Relaxed crystal structures

MgCrF6 (R-3), relaxed in r2SCANh:
{"group": "R-3", "cell": {"a": 5.022, "c": 13.163}, "sites": [["Mg", "3a", 0, 0, 0], ["Cr", "3b", 0, 0, 0.5], ["F", "18f", 0.0165, 0.4009, 0.2466]]}
